Relaxed point defects in PtSnTe (Pca21)

Each is one defect in a periodic cell, named by the atoms that it adds and removes. Nearby atoms may have rearranged, and its site needn't be the most stable one. Unless it was free, the lattice is the bulk crystal's, which may come from another functional.

One Pt vacancy (Pt15Sn16Te16, charge -2, atomic moments summing to 1.5 μB), loosely relaxed in r2SCAN+rVV10:
47
Lattice="-6.5137 -6.5374 6.4989 6.5137 -6.5374 6.4989 -6.5137 6.5374 6.4989" pbc="T T T"
Pt -0.027 -1.595 3.231
Sn -2.428 -0.764 4.08
Te 0.803 -2.512 5.623
Te -2.396 -4.078 5.655
Te 4.055 -4.107 5.676
Te -2.449 2.441 5.664
Pt -6.485 -4.92 6.489
Pt -3.254 -1.62 6.472
Pt -6.488 1.609 6.489
Sn 5.68 -7.305 7.328
Sn 2.323 -5.829 7.273
Sn -4.052 -5.727 7.304
Sn -7.357 -0.774 7.345
Sn -0.814 -0.825 7.295
Sn -4.088 0.77 7.328
Sn -0.799 -7.252 7.365
Te -0.838 -4.1 8.845
Te -4.049 -8.966 8.917
Te 2.467 -8.976 8.934
Te -7.33 -4.101 8.926
Te -4.062 -2.433 8.932
Te -7.303 2.423 8.962
Pt -0.009 -8.151 9.745
Pt -3.273 -4.927 9.748
Pt 3.214 -4.936 9.703
Pt -6.533 -1.595 9.75
Pt -0.029 -1.622 9.736
Pt -3.256 1.616 9.718
Sn -2.414 -7.316 10.591
Sn -5.668 -5.773 10.586
Sn 0.806 -5.732 10.55
Sn -8.935 -0.76 10.584
Sn -2.408 -0.78 10.575
Sn -5.607 0.785 10.683
Te 0.794 -8.968 12.185
Te -2.44 -4.127 12.178
Te -5.708 -2.45 12.18
Te 0.8 -2.444 12.161
Pt -3.245 -8.149 12.98
Pt -6.484 -4.939 12.983
Pt -9.729 -1.607 12.987
Pt -3.208 -1.644 12.974
Sn -4.09 -5.767 13.833
Te -4.073 -8.977 15.415
Te -7.299 -4.088 15.415
Pt -3.297 -4.919 16.243
Sn -5.681 -5.767 17.085

One Pt vacancy (Pt15Sn16Te16, charge -4), loosely relaxed in r2SCAN+rVV10:
47
Lattice="-6.5137 -6.5374 6.4989 6.5137 -6.5374 6.4989 -6.5137 6.5374 6.4989" pbc="T T T"
Pt -0.021 -1.595 3.231
Sn -2.427 -0.767 4.071
Te 0.805 -2.511 5.624
Te -2.379 -4.084 5.662
Te 4.067 -4.102 5.659
Te -5.706 -2.457 5.693
Te -2.445 2.444 5.669
Pt -6.473 -4.932 6.505
Pt -3.248 -1.615 6.468
Sn 5.676 -7.309 7.329
Sn 2.267 -5.833 7.262
Sn -4.044 -5.746 7.298
Sn -7.348 -0.786 7.339
Sn -0.813 -0.82 7.295
Sn -4.101 0.768 7.317
Sn -0.78 -7.131 7.367
Te -7.343 -4.105 8.92
Te -0.867 -4.056 8.853
Te 2.443 -2.451 8.912
Te -4.058 -2.445 8.928
Te -7.284 2.414 8.963
Pt -0.004 -8.155 9.737
Pt 3.214 -4.948 9.701
Pt -6.524 -1.595 9.737
Pt -0.031 -1.601 9.745
Pt -3.265 1.597 9.696
Pt -3.289 -4.941 9.75
Sn 0.797 -5.738 10.53
Sn -2.403 -7.326 10.585
Sn -5.686 -5.771 10.594
Sn -8.921 -0.771 10.602
Sn -2.417 -0.777 10.576
Sn -5.595 0.778 10.752
Te 0.785 -2.461 12.144
Te -2.443 -4.132 12.168
Te -5.724 -2.441 12.186
Pt -3.242 -8.143 12.979
Pt -6.482 -4.936 12.998
Pt 0.008 -4.943 12.973
Pt -9.726 -1.62 13
Pt -3.202 -1.636 12.973
Sn -4.088 -5.767 13.844
Te -7.3 -4.06 15.413
Te -10.556 -2.448 15.414
Te -4.037 -2.439 15.421
Pt -3.283 -4.923 16.252
Sn -5.684 -5.749 17.078

One Pt vacancy (Pt15Sn16Te16, charge -1, atomic moments summing to 0.7 μB), loosely relaxed in r2SCAN+rVV10:
47
Lattice="-6.5137 -6.5374 6.4989 6.5137 -6.5374 6.4989 -6.5137 6.5374 6.4989" pbc="T T T"
Pt -0.029 -1.596 3.227
Sn -2.429 -0.763 4.081
Te 0.802 -2.496 5.621
Te -2.459 2.434 5.643
Te -2.402 -4.081 5.662
Pt -6.492 -4.915 6.495
Pt -3.253 -1.624 6.477
Pt -6.487 1.619 6.51
Sn 2.384 -5.812 7.222
Sn 5.679 -7.308 7.328
Sn -4.058 -5.731 7.305
Sn -7.357 -0.768 7.349
Sn -0.817 -0.825 7.297
Sn -4.084 0.767 7.328
Sn -0.833 -7.298 7.374
Te -0.823 -4.121 8.842
Te -4.054 -8.956 8.915
Te 2.462 -8.971 8.935
Te -7.33 -4.096 8.947
Te -4.064 -2.429 8.934
Te -7.297 2.411 8.993
Pt -3.266 -4.918 9.74
Pt 3.188 -4.936 9.688
Pt -0.022 -1.628 9.729
Pt -3.239 1.624 9.721
Pt -0.02 -8.157 9.755
Pt -6.543 -1.587 9.766
Sn -2.42 -7.306 10.587
Sn -5.66 -5.777 10.586
Sn 0.793 -5.739 10.569
Sn -8.95 -0.751 10.583
Sn -2.394 -0.788 10.568
Sn -5.577 0.771 10.668
Te -2.437 -10.622 12.152
Te 0.797 -8.964 12.196
Te -2.439 -4.118 12.177
Te -5.711 -2.457 12.191
Te 0.795 -2.439 12.165
Pt -3.242 -8.143 12.975
Pt -6.487 -4.943 12.975
Pt -3.216 -1.65 12.972
Pt -9.742 -1.617 12.979
Sn -4.088 -5.762 13.829
Te -4.074 -8.967 15.41
Te -7.296 -4.103 15.413
Pt -3.303 -4.911 16.243
Sn -5.681 -5.772 17.095

One Pt vacancy (Pt15Sn16Te16, charge -3, atomic moments summing to 0.7 μB), relaxed in r2SCAN+rVV10:
47
Lattice="-6.5137 -6.5374 6.4989 6.5137 -6.5374 6.4989 -6.5137 6.5374 6.4989" pbc="T T T"
Sn -0.833 -0.785 0.836
Pt -0.023 -1.6 3.239
Sn -2.435 -0.769 4.07
Te 0.811 -2.509 5.633
Te -2.389 -4.082 5.663
Te -5.705 -2.459 5.708
Te -2.462 2.449 5.662
Pt -6.484 -4.938 6.5
Pt -3.25 -1.616 6.475
Sn 2.322 -5.809 7.221
Sn -4.048 -5.738 7.3
Sn -7.35 -0.791 7.347
Sn -0.811 -0.83 7.303
Sn -4.101 0.77 7.321
Sn -0.81 -7.162 7.362
Te -0.841 -4.081 8.844
Te -7.334 -4.099 8.925
Te -4.059 -2.443 8.931
Te -7.273 2.403 8.986
Pt -0.013 -8.161 9.741
Pt -3.274 -4.932 9.743
Pt 3.202 -4.942 9.688
Pt -0.026 -1.616 9.745
Pt -3.246 1.613 9.701
Pt -6.533 -1.593 9.755
Sn 0.789 -5.739 10.54
Sn -2.408 -7.318 10.582
Sn -5.674 -5.769 10.587
Sn -8.933 -0.761 10.602
Sn -2.407 -0.783 10.567
Sn -5.573 0.766 10.734
Te -2.438 -10.618 12.15
Te -2.45 -4.124 12.175
Te -5.725 -2.455 12.2
Te 0.783 -2.468 12.155
Pt -3.244 -8.133 12.978
Pt -6.494 -4.948 12.986
Pt 0.004 -4.945 12.987
Pt -9.74 -1.618 12.996
Pt -3.208 -1.635 12.97
Sn -4.093 -5.757 13.841
Te -4.069 -8.975 15.411
Te -7.292 -4.07 15.404
Te -10.563 -2.434 15.409
Te -4.045 -2.434 15.413
Pt -3.288 -4.913 16.248
Sn -5.684 -5.754 17.076

One Sn vacancy (Pt16Sn15Te16, charge -2), loosely relaxed in r2SCAN+rVV10:
47
Lattice="-6.5137 -6.5374 6.4989 6.5137 -6.5374 6.4989 -6.5137 6.5374 6.4989" pbc="T T T"
Pt -0.054 -1.582 3.199
Sn -2.426 -0.785 4.111
Te 4.04 -4.215 5.614
Te -2.47 -4.097 5.678
Te -5.692 -2.46 5.694
Te 0.784 -2.435 5.657
Te -2.457 2.436 5.665
Pt 0.024 -4.936 6.476
Pt -3.235 -1.602 6.519
Pt -6.492 1.62 6.478
Sn -0.858 -7.316 7.313
Sn 2.414 -5.804 7.338
Sn -4.116 -5.738 7.342
Sn -0.848 -0.767 7.405
Sn -4.105 0.785 7.352
Te -7.314 -4.104 8.915
Te -0.777 -4.083 8.917
Te -7.327 2.434 8.934
Te -4.124 4.14 8.86
Te 2.381 -8.996 8.978
Te -3.895 -2.251 9.109
Pt -0.054 -8.153 9.738
Pt 3.243 -4.952 9.731
Pt -3.295 -4.889 9.726
Pt 0.106 -1.672 9.686
Pt -6.508 -1.616 9.712
Pt -3.305 1.701 9.688
Sn -2.464 -7.299 10.531
Sn 0.828 -5.773 10.573
Sn -5.68 -5.749 10.556
Sn -8.906 -0.771 10.55
Sn -5.61 0.76 10.571
Te 0.805 -2.434 12.142
Te -2.451 -4.055 12.151
Te -5.717 -2.448 12.176
Pt -3.213 -8.19 12.946
Pt 0.008 -11.475 12.97
Pt -6.493 -4.931 12.976
Pt -9.761 -1.575 12.957
Pt -3.291 -1.668 13.063
Sn -0.84 -7.316 13.806
Sn -4.08 -5.774 13.792
Sn -0.896 -0.789 13.771
Te -3.984 -9.029 15.38
Te -7.349 -4.109 15.42
Pt -3.308 -4.928 16.228
Sn -5.731 -5.821 17.059

One Sn vacancy (Pt16Sn15Te16, charge -1, atomic moments summing to 0.7 μB), loosely relaxed in r2SCAN+rVV10:
47
Lattice="-6.5137 -6.5374 6.4989 6.5137 -6.5374 6.4989 -6.5137 6.5374 6.4989" pbc="T T T"
Pt -0.033 -1.596 3.2
Sn -2.403 -0.777 4.111
Te 4.041 -4.184 5.626
Te -2.456 -4.097 5.672
Te -5.684 -2.46 5.687
Te 0.778 -2.434 5.661
Te -2.464 2.436 5.657
Pt 0.026 -4.933 6.48
Pt -3.229 -1.607 6.512
Sn -0.866 -7.313 7.311
Sn 2.418 -5.798 7.332
Sn -4.113 -5.742 7.325
Sn -4.111 0.779 7.328
Sn -0.848 -0.761 7.39
Te -4.087 -8.939 8.888
Te -7.309 -4.094 8.903
Te -0.789 -4.087 8.916
Te -7.328 2.431 8.925
Te 2.402 -9.004 8.999
Te -3.869 -2.237 9.114
Pt -0.046 -8.149 9.738
Pt -3.293 -4.897 9.721
Pt 3.252 -4.947 9.722
Pt 0.078 -1.666 9.691
Pt -6.498 -1.609 9.706
Pt -3.307 1.675 9.68
Sn -8.91 -0.782 10.546
Sn -2.439 -7.292 10.563
Sn 0.833 -5.762 10.566
Sn -5.683 -5.743 10.552
Sn -5.633 0.768 10.573
Te 0.783 -2.443 12.142
Te -2.456 -4.069 12.153
Te -5.728 -2.447 12.18
Pt 0.007 -11.472 12.964
Pt -3.234 -8.183 12.96
Pt -6.499 -4.923 12.97
Pt 0.012 -4.926 12.973
Pt -9.768 -1.602 12.957
Pt -3.302 -1.676 13.079
Sn -0.846 -7.322 13.803
Sn -4.092 -5.769 13.796
Sn -0.899 -0.79 13.781
Te -4.01 -9.024 15.397
Te -7.34 -4.102 15.416
Pt -3.304 -4.936 16.228
Sn -5.729 -5.819 17.059

One Te vacancy (Pt16Sn16Te15, charge +2), loosely relaxed in r2SCAN+rVV10:
47
Lattice="-6.5137 -6.5374 6.4989 6.5137 -6.5374 6.4989 -6.5137 6.5374 6.4989" pbc="T T T"
Sn -0.807 -0.784 0.824
Pt 0.002 -1.634 3.224
Sn -2.366 -0.745 3.982
Te -2.459 -4.081 5.646
Te 4.06 -4.137 5.668
Te 0.814 -2.457 5.662
Te -5.686 -2.432 5.749
Te -2.454 2.418 5.676
Pt -3.195 -1.603 6.373
Pt -6.487 -4.925 6.476
Pt 0.015 -4.914 6.486
Pt -6.488 1.614 6.484
Sn -0.807 -7.332 7.302
Sn 2.405 -5.769 7.333
Sn -4.082 -5.741 7.342
Sn -0.838 -0.766 7.278
Sn -4.104 0.706 7.305
Te 2.442 -8.973 8.921
Te -7.211 -4.08 8.936
Te -0.876 -4.076 8.902
Te -7.32 2.436 8.913
Pt -0.003 -8.151 9.739
Pt 3.245 -4.912 9.72
Pt -0.053 -1.617 9.713
Pt -3.306 1.566 9.716
Pt -3.231 -5.027 9.771
Pt -6.653 -1.585 9.764
Sn -2.394 -7.418 10.616
Sn -5.637 -5.799 10.598
Sn 0.812 -5.74 10.565
Sn -9.01 -0.722 10.593
Sn -5.722 0.765 10.59
Sn -2.339 -0.708 10.661
Te -5.665 -2.464 12.084
Te -2.439 -4.135 12.162
Te 0.807 -2.447 12.152
Pt -3.256 -8.173 12.998
Pt -6.481 -4.916 12.969
Pt -9.73 -1.622 12.987
Pt -3.232 -1.634 12.965
Sn -0.875 -7.295 13.846
Sn -4.101 -5.761 13.815
Te -4.069 -8.972 15.431
Te -7.328 -4.092 15.414
Te -10.574 -2.457 15.413
Pt -3.281 -4.905 16.21
Sn -5.681 -5.739 17.06

One interstitial Pt atom (Pt17Sn16Te16, charge +2), loosely relaxed in r2SCAN+rVV10:
49
Lattice="-6.5137 -6.5374 6.4989 6.5137 -6.5374 6.4989 -6.5137 6.5374 6.4989" pbc="T T T"
Pt 0.028 -1.6 3.188
Sn -2.357 -0.729 3.98
Te -2.271 -3.978 5.475
Te -2.426 2.406 5.644
Te 4.049 -4.086 5.676
Te 0.843 -2.41 5.654
Pt -3.12 -1.437 6.391
Pt 0.037 -4.908 6.489
Pt -4.175 -3.818 7.136
Sn -0.881 -7.278 7.306
Sn 2.414 -5.768 7.32
Sn -0.774 -0.717 7.309
Sn -4.09 0.801 7.328
Sn -7.38 -0.736 7.374
Sn -4.353 -6.254 7.509
Te 2.455 -8.975 8.924
Te -7.355 -4.076 8.932
Te -0.836 -4.084 8.912
Te -7.326 2.44 8.888
Te -4.025 4.034 8.964
Te -4.131 -2.296 9.132
Pt -0.016 -8.129 9.694
Pt -3.307 -4.893 9.714
Pt 3.228 -4.901 9.713
Pt -0.014 -1.617 9.719
Pt -6.579 -1.581 9.786
Pt -3.272 1.607 9.75
Sn 0.837 -5.748 10.54
Sn -2.4 -7.294 10.571
Sn -5.691 -5.725 10.593
Sn -8.963 -0.755 10.595
Sn -2.311 -0.691 10.65
Sn -5.675 0.791 10.587
Te -2.449 -4.106 12.142
Te 0.804 -2.496 12.128
Te 0.746 -8.93 12.161
Te -5.727 -2.398 12.212
Pt -9.743 -1.745 12.949
Pt -0.095 -11.529 12.977
Pt -3.222 -8.137 12.981
Pt -6.471 -4.874 12.986
Pt 0.019 -4.926 12.954
Pt -3.247 -1.631 12.972
Sn -4.097 -5.761 13.809
Sn -0.875 -0.85 13.794
Te -4.071 -8.965 15.425
Te -7.312 -4.094 15.428
Pt -3.294 -4.923 16.193
Sn -5.673 -5.765 17.079

One interstitial Sn atom (Pt16Sn17Te16, charge +2), relaxed in r2SCAN+rVV10:
49
Lattice="-6.5137 -6.5374 6.4989 6.5137 -6.5374 6.4989 -6.5137 6.5374 6.4989" pbc="T T T"
Pt -0.044 -1.594 3.128
Sn -2.428 -0.732 4.055
Te -2.376 -3.969 5.606
Te 3.999 -4.046 5.632
Te 0.77 -2.603 5.618
Te -2.429 2.398 5.657
Pt -0.033 -4.992 6.518
Pt -3.262 -1.593 6.46
Sn -3.82 -5.796 7.03
Sn 2.384 -5.762 7.33
Sn -0.877 -0.803 7.347
Sn -4.107 0.791 7.315
Te -7.68 -3.767 8.742
Te 2.441 -8.939 8.913
Te -0.811 -4.124 8.931
Te -4.105 -2.416 8.864
Te 2.359 -2.389 8.876
Te -7.299 2.447 8.916
Sn -5.805 -5.655 8.951
Pt -3.278 -4.914 9.625
Pt -0.009 -8.188 9.71
Pt 3.161 -4.906 9.745
Pt -6.554 -1.567 9.699
Pt -0.078 -1.618 9.734
Pt -3.307 1.624 9.722
Pt -9.764 1.672 9.799
Sn -2.36 -7.316 10.479
Sn -2.485 -0.778 10.546
Sn 0.809 -5.794 10.589
Sn -8.942 -0.766 10.55
Sn -5.674 0.765 10.604
Sn -5.121 -6.37 11.476
Te 0.796 -8.985 12.133
Te -2.474 -4.081 12.14
Te -5.71 -2.531 12.086
Te 0.813 -2.47 12.122
Pt -0.016 -11.462 12.924
Pt -3.267 -8.039 12.935
Pt -9.719 -1.695 12.913
Pt -3.317 -1.627 12.949
Pt 0.007 -4.891 12.968
Pt -6.509 -4.919 13.122
Sn -0.929 -0.853 13.633
Sn -0.839 -7.274 13.766
Sn -7.299 -0.884 13.776
Sn -4.015 -5.64 13.999
Te -10.571 -2.458 15.366
Te -7.35 -4.095 15.472
Sn -5.69 -5.773 17.056

One interstitial Sn atom (Pt16Sn17Te16, charge +4), loosely relaxed in r2SCAN+rVV10:
49
Lattice="-6.5137 -6.5374 6.4989 6.5137 -6.5374 6.4989 -6.5137 6.5374 6.4989" pbc="T T T"
Pt -0.022 -1.587 3.149
Sn -2.429 -0.732 4.063
Te 3.992 -4.093 5.632
Te -2.388 -3.973 5.614
Te -2.431 2.397 5.648
Te 0.699 -2.518 5.652
Pt 0 -4.977 6.496
Pt -3.279 -1.596 6.465
Sn -3.808 -5.795 7.061
Sn 2.387 -5.793 7.335
Sn -4.117 0.792 7.311
Sn -0.917 -0.778 7.378
Te -7.679 -3.754 8.747
Te -4.063 4.057 8.847
Te 2.462 -8.941 8.918
Te -0.831 -4.131 8.928
Te -4.107 -2.427 8.888
Te 2.357 -2.372 8.869
Te -7.299 2.456 8.908
Sn -5.853 -5.672 8.957
Pt 0.02 -8.187 9.696
Pt -3.318 -4.958 9.672
Pt 3.163 -4.904 9.729
Pt -6.548 -1.563 9.693
Pt -0.073 -1.617 9.734
Pt -3.297 1.618 9.712
Pt -9.756 1.678 9.81
Sn -2.344 -7.387 10.438
Sn -8.933 -0.757 10.546
Sn -2.478 -0.782 10.548
Sn 0.813 -5.785 10.581
Sn -5.67 0.78 10.582
Sn -5.017 -6.296 11.469
Te 0.788 -8.969 12.145
Te -2.461 -4.089 12.137
Te -5.721 -2.499 12.103
Te 0.829 -2.472 12.116
Pt -0.01 -11.451 12.944
Pt -3.337 -8.076 12.882
Pt -9.708 -1.685 12.909
Pt -3.316 -1.643 12.939
Pt 0.006 -4.894 12.955
Pt -6.481 -4.931 13.11
Sn -0.925 -0.883 13.632
Sn -0.867 -7.269 13.756
Sn -7.291 -0.865 13.78
Sn -4.011 -5.646 14.029
Te -7.341 -4.104 15.45
Sn -5.686 -5.766 17.066

One interstitial Sn atom (Pt16Sn17Te16, charge +3, atomic moments summing to 0.8 μB), relaxed in r2SCAN+rVV10:
49
Lattice="-6.5137 -6.5374 6.4989 6.5137 -6.5374 6.4989 -6.5137 6.5374 6.4989" pbc="T T T"
Pt -0.035 -1.586 3.138
Sn -2.43 -0.732 4.058
Te 3.989 -4.073 5.634
Te -2.385 -3.973 5.61
Te 0.734 -2.568 5.636
Te -2.432 2.398 5.653
Pt -0.018 -4.989 6.507
Pt -3.269 -1.594 6.462
Sn -3.819 -5.796 7.043
Sn 2.383 -5.783 7.334
Sn -4.112 0.79 7.313
Sn -0.898 -0.788 7.364
Te -7.684 -3.755 8.738
Te 2.453 -8.944 8.917
Te -0.829 -4.136 8.928
Te -4.101 -2.42 8.877
Te 2.365 -2.374 8.881
Te -7.299 2.452 8.913
Te -4.062 4.068 8.864
Sn -5.827 -5.649 8.956
Pt -3.301 -4.936 9.647
Pt 0.008 -8.186 9.702
Pt 3.163 -4.904 9.736
Pt -6.548 -1.563 9.693
Pt -0.076 -1.624 9.732
Pt -3.295 1.62 9.714
Pt -9.76 1.672 9.802
Sn -2.352 -7.346 10.459
Sn 0.811 -5.787 10.585
Sn -8.932 -0.759 10.557
Sn -2.479 -0.78 10.551
Sn -5.666 0.774 10.591
Sn -5.089 -6.353 11.471
Te 0.792 -8.971 12.14
Te -2.469 -4.084 12.135
Te -5.713 -2.514 12.095
Te 0.821 -2.469 12.121
Pt -0.011 -11.455 12.931
Pt -3.301 -8.058 12.91
Pt -9.715 -1.691 12.916
Pt -3.314 -1.637 12.947
Pt 0.006 -4.89 12.961
Pt -6.494 -4.923 13.112
Sn -0.926 -0.861 13.634
Sn -0.854 -7.267 13.76
Sn -7.297 -0.878 13.778
Sn -4.01 -5.64 14.006
Te -7.336 -4.102 15.461
Sn -5.685 -5.777 17.058

One interstitial Te atom (Pt16Sn16Te17, charge +2), loosely relaxed in r2SCAN+rVV10:
49
Lattice="-6.5137 -6.5374 6.4989 6.5137 -6.5374 6.4989 -6.5137 6.5374 6.4989" pbc="T T T"
Pt -0.135 -1.621 3.264
Sn -2.506 -0.713 4.08
Te -2.351 -3.726 5.344
Te 3.905 -4.079 5.643
Te 0.761 -2.419 5.685
Te -2.531 2.439 5.687
Pt 0.069 -4.916 6.511
Pt -3.316 -1.554 6.508
Sn -2.465 -5.626 7.206
Sn 2.406 -5.79 7.357
Sn -0.9 -0.76 7.377
Sn -4.187 0.799 7.363
Te -4.955 -6.048 7.753
Te -4.114 -2.438 8.899
Te -7.383 2.429 8.892
Te -4.107 4.046 8.945
Te -7.445 -4.059 8.977
Te -0.725 -4.024 9.012
Te 2.383 -2.433 8.951
Pt 3.146 -4.898 9.749
Pt -6.591 -1.597 9.718
Pt -3.342 1.605 9.739
Pt -0.022 -8.214 9.83
Pt -3.297 -4.919 9.769
Pt -0.07 -1.566 9.786
Sn -2.455 -7.353 10.615
Sn 0.801 -5.807 10.648
Sn -8.986 -0.778 10.566
Sn -2.498 -0.779 10.581
Sn -5.73 0.784 10.571
Sn -5.798 -5.78 10.68
Te -5.727 -2.514 12.068
Te 0.755 -8.993 12.217
Te -2.524 -4.144 12.174
Te 0.719 -2.418 12.205
Pt -0.251 -11.386 12.987
Pt -3.32 -8.146 13.008
Pt -6.564 -4.91 13.033
Pt -0.051 -4.924 12.983
Pt -3.364 -1.682 12.958
Pt -9.686 -1.649 13.007
Sn -0.907 -7.321 13.824
Sn -4.175 -5.79 13.847
Sn -1.07 -0.865 13.839
Sn -7.085 -1.019 13.905
Te -4.106 -2.476 15.436
Te -7.378 -4.118 15.471
Pt -3.375 -4.957 16.22
Sn -5.754 -5.729 17.141

One interstitial Te atom (Pt16Sn16Te17, charge +4), loosely relaxed in r2SCAN+rVV10:
49
Lattice="-6.5137 -6.5374 6.4989 6.5137 -6.5374 6.4989 -6.5137 6.5374 6.4989" pbc="T T T"
Pt -0.02 -1.593 3.169
Sn -2.427 -0.737 4.065
Te -2.43 -3.889 5.532
Te 3.854 -4.04 5.623
Te 0.705 -2.495 5.654
Te -2.47 2.385 5.654
Pt -0.059 -4.969 6.505
Pt -3.299 -1.576 6.475
Sn -2.984 -5.845 7.297
Sn 2.344 -5.782 7.339
Sn -4.146 0.798 7.33
Sn -0.927 -0.765 7.383
Te -5.566 -5.749 8.445
Te -7.632 -3.877 8.829
Te 2.437 -8.963 8.932
Te -4.11 -2.449 8.867
Te 2.377 -2.402 8.896
Te -7.333 2.469 8.899
Te -4.058 4.055 8.861
Te -0.747 -4.069 8.975
Pt 0.006 -8.204 9.743
Pt 3.153 -4.922 9.74
Pt -6.576 -1.591 9.669
Pt -3.333 1.62 9.717
Pt -3.158 -4.911 9.781
Pt -0.063 -1.584 9.758
Sn -2.363 -7.389 10.54
Sn -8.952 -0.763 10.539
Sn -2.51 -0.778 10.544
Sn 0.816 -5.801 10.624
Sn -5.722 0.777 10.568
Sn -5.195 -6.215 11.271
Te -5.72 -2.547 12.032
Te 0.822 -2.422 12.149
Te 0.731 -8.961 12.164
Te -2.467 -4.095 12.211
Pt -0.261 -11.339 12.874
Pt -3.366 -8.058 12.927
Pt -9.674 -1.711 12.918
Pt -3.375 -1.661 12.939
Pt 0 -4.878 12.983
Pt -6.53 -4.918 13.071
Sn -1.032 -0.87 13.616
Sn -0.903 -7.265 13.776
Sn -7.132 -0.973 13.804
Sn -4.092 -5.685 13.979
Te -7.367 -4.117 15.457
Pt -3.305 -4.888 16.285
Sn -5.724 -5.736 17.122

Pt in place of one Sn atom (Pt17Sn15Te16, charge +2), relaxed in r2SCAN+rVV10:
48
Lattice="-6.5137 -6.5374 6.4989 6.5137 -6.5374 6.4989 -6.5137 6.5374 6.4989" pbc="T T T"
Pt -0.018 -1.627 3.221
Sn -2.399 -0.771 4.079
Te -2.462 -4.095 5.662
Te 4.053 -4.149 5.659
Te -5.686 -2.438 5.693
Te 0.799 -2.443 5.661
Te -2.443 2.436 5.66
Pt 0.024 -4.923 6.475
Pt -3.219 -1.607 6.485
Sn -0.846 -7.306 7.31
Sn 5.652 -7.327 7.292
Sn -4.114 -5.762 7.321
Sn 2.422 -5.773 7.333
Sn -0.835 -0.758 7.317
Sn -4.122 0.778 7.271
Te 2.435 -8.974 8.923
Te -7.299 -4.101 8.914
Te -0.786 -4.116 8.901
Te -7.32 2.432 8.918
Te -3.915 -2.265 9.024
Pt -0.02 -8.151 9.728
Pt -3.27 -4.912 9.737
Pt 3.243 -4.927 9.733
Pt -6.508 -1.605 9.735
Pt -0.032 -1.642 9.715
Pt -3.283 1.583 9.681
Pt -2.431 -0.798 10.546
Sn -2.411 -7.331 10.589
Sn -5.666 -5.77 10.561
Sn 0.84 -5.766 10.569
Sn -8.93 -0.765 10.571
Sn -5.679 0.778 10.583
Te -2.443 -4.101 12.164
Te -5.718 -2.454 12.181
Te 0.811 -2.455 12.172
Pt 0.01 -11.464 12.966
Pt -3.256 -8.17 12.988
Pt -6.488 -4.912 12.968
Pt 0.005 -4.921 12.969
Pt -9.744 -1.638 12.992
Pt -3.267 -1.645 12.996
Sn -0.854 -7.312 13.826
Sn -4.098 -5.76 13.799
Te -4.077 -8.979 15.446
Te -7.303 -4.08 15.41
Te -10.561 -2.468 15.434
Pt -3.286 -4.921 16.211
Sn -5.701 -5.778 17.063

Pt in place of one Sn atom (Pt17Sn15Te16, charge -2), relaxed in r2SCAN+rVV10:
48
Lattice="-6.5137 -6.5374 6.4989 6.5137 -6.5374 6.4989 -6.5137 6.5374 6.4989" pbc="T T T"
Pt -0.036 -1.586 3.228
Sn -2.411 -0.779 4.117
Te 4.087 -4.201 5.627
Te -2.437 -4.08 5.692
Te -5.667 -2.433 5.718
Te 0.82 -2.428 5.669
Pt -6.466 -4.923 6.495
Pt 0.061 -4.921 6.497
Pt -3.215 -1.589 6.54
Pt -6.479 1.625 6.491
Sn -0.82 -7.309 7.323
Sn 5.656 -7.318 7.291
Sn 2.444 -5.805 7.339
Sn -7.338 -0.773 7.345
Sn -4.088 0.807 7.317
Sn -4.072 -5.731 7.355
Sn -0.829 -0.76 7.408
Te -4.082 -8.906 8.906
Te -7.3 -4.089 8.937
Te -0.784 -4.083 8.939
Te -7.308 2.439 8.943
Te 2.439 -8.986 8.951
Te -3.905 -2.254 9.121
Pt -3.28 1.754 9.634
Pt -0.015 -8.136 9.742
Pt 3.253 -4.935 9.739
Pt -6.515 -1.608 9.742
Pt -3.27 -4.898 9.752
Pt 0.004 -1.614 9.773
Sn -2.417 -7.292 10.57
Sn 0.84 -5.76 10.586
Sn -5.665 -5.747 10.58
Sn -8.925 -0.78 10.565
Pt -2.559 -0.584 10.625
Sn -5.579 0.757 10.592
Te -8.946 -4.088 12.164
Te -2.435 -4.092 12.178
Te -5.708 -2.459 12.173
Te 0.818 -2.428 12.175
Pt -3.208 -8.156 12.982
Pt -6.482 -4.924 12.997
Pt -3.235 -1.675 13.016
Pt -9.741 -1.583 12.984
Sn -4.073 -5.76 13.831
Te -4.047 -9.011 15.395
Te -7.291 -4.067 15.43
Pt -3.276 -4.931 16.258
Sn -5.711 -5.781 17.09

Pt in place of one Sn atom (Pt17Sn15Te16, charge +1, atomic moments summing to 0.8 μB), loosely relaxed in r2SCAN+rVV10:
48
Lattice="-6.5137 -6.5374 6.4989 6.5137 -6.5374 6.4989 -6.5137 6.5374 6.4989" pbc="T T T"
Pt -0.02 -1.625 3.223
Sn -2.401 -0.775 4.092
Te 4.075 -4.153 5.656
Te -2.451 -4.097 5.671
Te -5.683 -2.438 5.694
Te 0.799 -2.443 5.671
Te -2.44 2.437 5.667
Pt -6.484 -4.928 6.476
Pt 0.032 -4.927 6.483
Pt -3.225 -1.614 6.497
Sn -0.857 -7.31 7.313
Sn 5.637 -7.321 7.294
Sn -4.097 -5.764 7.331
Sn 2.431 -5.768 7.331
Sn -0.844 -0.757 7.338
Sn -4.115 0.776 7.281
Te -7.305 -4.1 8.913
Te -0.802 -4.097 8.907
Te -7.322 2.433 8.92
Te -3.957 -2.288 9.038
Pt -0.014 -8.149 9.724
Pt -3.279 -4.924 9.74
Pt 3.247 -4.93 9.738
Pt -6.533 -1.608 9.727
Pt 0.015 -1.616 9.704
Pt -3.275 1.582 9.688
Pt -2.424 -0.812 10.531
Sn -2.406 -7.33 10.571
Sn -5.677 -5.763 10.564
Sn 0.832 -5.756 10.563
Sn -8.94 -0.77 10.562
Sn -5.674 0.765 10.584
Te -2.448 -4.097 12.166
Te -5.741 -2.454 12.171
Te 0.79 -2.438 12.164
Pt -3.236 -8.17 12.97
Pt -6.485 -4.917 12.978
Pt 0.011 -4.914 12.971
Pt -9.757 -1.636 12.981
Pt -3.285 -1.636 12.974
Sn -0.85 -7.308 13.822
Sn -4.091 -5.769 13.81
Te -4.048 -8.996 15.409
Te -7.311 -4.076 15.413
Te -10.556 -2.478 15.428
Te -4.065 -2.435 15.416
Pt -3.287 -4.919 16.224
Sn -5.708 -5.765 17.067
